Relaxed crystal structures

Pr2Co15Ga2 (R-3m), relaxed in r2SCAN:
{"group": "R-3m", "cell": {"a": 8.429, "c": 12.337}, "sites": [["Pr", "6c", 0, 0, 0.3516], ["Co", "9d", 0.5, 0, 0.5], ["Co", "18f", 0.2824, 0, 0], ["Co", "18h", 0.1666, 0.8334, 0.1819], ["Ga", "6c", 0, 0, 0.1042]]}
